Relaxed point defects in Cd2ZnSe3 (Imm2)

Each is one defect in a periodic cell, named by the atoms that it adds and removes. Nearby atoms may have rearranged, and its site needn't be the most stable one. Unless it was free, the lattice is the bulk crystal's, which may come from another functional.

One interstitial Ag atom (AgCd16Se24Zn8, charge +1), relaxed in r2SCAN+rVV10:
49
Lattice="8.358 0 -5.9759 -8.358 0 -5.9759 0 12.61 0" pbc="T T T"
Se -2.085 4.331 -10.38
Se 2.086 4.329 -10.38
Se -2.085 8.28 -10.379
Se 2.086 8.278 -10.379
Cd -2.148 2.134 -8.986
Cd 2.15 2.133 -8.984
Zn -2.11 6.305 -8.963
Zn 2.111 6.303 -8.963
Cd -2.149 10.476 -8.983
Cd 2.146 10.472 -8.981
Ag 0.003 12.607 -9.041
Se 0 6.305 -7.668
Se -4.176 6.305 -7.632
Se 4.177 6.304 -7.632
Se -4.19 2.009 -7.366
Se 4.193 2.009 -7.364
Se -4.194 10.599 -7.366
Se 4.192 10.599 -7.366
Se 0.001 2.069 -7.311
Se -0.002 10.538 -7.31
Zn -4.048 -0.001 -6.041
Cd -4.173 4.257 -5.988
Cd 4.174 4.258 -5.987
Cd -4.174 8.353 -5.986
Cd 4.176 8.351 -5.987
Zn 4.05 12.608 -6.039
Zn 0 0 -5.928
Cd 0 4.368 -5.915
Cd 0.001 8.241 -5.915
Se 6.199 -0.001 -4.686
Se -6.195 12.608 -4.685
Se -2.071 -0.001 -4.618
Se 2.072 -0.001 -4.618
Se -2.105 4.308 -4.369
Se 2.106 4.309 -4.37
Se -2.105 8.299 -4.37
Se 2.107 8.299 -4.371
Cd -2.076 2.071 -2.992
Cd 2.078 2.072 -2.993
Zn -2.095 6.304 -2.974
Zn 2.096 6.305 -2.974
Cd -2.077 10.535 -2.994
Cd 2.075 10.536 -2.994
Se 0 6.305 -1.672
Se 0.001 2.009 -1.386
Se -0.001 10.6 -1.387
Zn 0.004 0 -0.048
Cd 0.001 4.261 -0.026
Cd 0.001 8.35 -0.025

One interstitial Ag atom (AgCd16Se24Zn8, charge -1), relaxed in r2SCAN+rVV10:
49
Lattice="8.358 0 -5.9759 -8.358 0 -5.9759 0 12.61 0" pbc="T T T"
Se 2.093 4.309 -10.403
Se 2.1 8.26 -10.416
Se -2.05 4.281 -10.287
Se -2.035 8.277 -10.271
Cd 2.156 2.007 -9.107
Cd 2.19 10.553 -9.114
Zn 2.094 6.29 -8.984
Cd -2.103 2.011 -8.922
Zn -2.017 6.272 -8.906
Cd -2.092 10.556 -8.921
Se -4.177 6.277 -7.664
Se 4.182 6.293 -7.652
Se 0.061 6.281 -7.585
Se 0.094 2.008 -7.467
Se 0.113 10.56 -7.481
Se -4.179 1.912 -7.304
Se 4.179 2.123 -7.251
Se -4.178 10.639 -7.313
Se 4.185 10.43 -7.227
Zn 0.274 12.584 -6.131
Zn 8.083 12.603 -6.137
Cd -4.186 4.213 -6.034
Cd 0.03 4.174 -5.988
Cd 8.332 4.182 -5.991
Cd -4.171 8.341 -6.038
Cd 0.029 8.399 -5.999
Cd 8.332 8.407 -5.993
Zn 4.179 12.585 -6.012
Cd 4.178 4.349 -5.856
Cd 4.189 8.216 -5.827
Zn -4.187 12.57 -5.756
Se -6.612 12.592 -4.851
Se -1.753 12.588 -4.85
Se 2.187 12.595 -4.615
Se 6.172 12.588 -4.616
Se -2.098 4.317 -4.436
Se -2.089 8.264 -4.436
Se 2.051 4.287 -4.306
Se 2.045 8.281 -4.307
Cd -2.165 2.018 -3.143
Cd -2.174 10.556 -3.128
Ag -4.178 12.587 -3.118
Zn -2.088 6.291 -3.007
Cd 2.101 10.555 -2.951
Cd 2.103 2.017 -2.942
Zn 2.023 6.285 -2.933
Se -0.054 6.292 -1.609
Se -0.103 2.021 -1.503
Se -0.098 10.569 -1.498

One interstitial Ag atom (AgCd16Se24Zn8, atomic moments summing to 0.6 μB), relaxed in r2SCAN+rVV10:
49
Lattice="8.358 0 -5.9759 -8.358 0 -5.9759 0 12.61 0" pbc="T T T"
Se 2.094 4.309 -10.396
Se 2.097 8.258 -10.4
Se -2.063 4.288 -10.329
Se -2.061 8.275 -10.324
Cd -2.1 2.036 -8.96
Cd 2.085 2.07 -9.033
Zn 2.078 6.285 -8.979
Cd -2.098 10.528 -8.958
Cd 2.094 10.494 -9.036
Zn -2.058 6.279 -8.938
Se -4.179 6.284 -7.658
Se 4.181 6.285 -7.674
Se 0.025 6.279 -7.619
Se -4.178 1.961 -7.35
Se 0.03 1.992 -7.411
Se 0.036 10.568 -7.417
Se 4.178 2.078 -7.289
Se 4.183 10.491 -7.286
Se -4.178 10.605 -7.35
Zn 0.182 12.583 -6.077
Zn 8.178 12.595 -6.076
Cd -4.181 4.23 -6.021
Cd 0.017 4.207 -5.994
Cd -4.173 8.337 -6.018
Cd 0.016 8.354 -5.997
Zn 4.18 12.59 -5.965
Cd 4.178 4.342 -5.903
Cd 4.184 8.226 -5.902
Zn -4.178 12.587 -5.931
Se -6.446 12.588 -4.758
Se -1.91 12.59 -4.758
Se 2.141 12.591 -4.623
Se 6.219 12.586 -4.622
Se -2.094 4.313 -4.424
Se -2.089 8.263 -4.42
Se 2.067 8.279 -4.354
Se 2.064 4.291 -4.349
Cd -2.09 2.076 -3.061
Cd -2.082 10.5 -3.056
Ag -4.178 12.588 -3.128
Cd 2.101 2.038 -2.982
Zn -2.073 6.287 -3.003
Zn 2.058 6.287 -2.964
Cd 2.103 10.53 -2.985
Se -0.022 6.288 -1.642
Se -0.034 1.999 -1.441
Se -0.026 10.577 -1.435
Cd -0.013 4.213 -0.021
Cd -0.014 8.361 -0.019
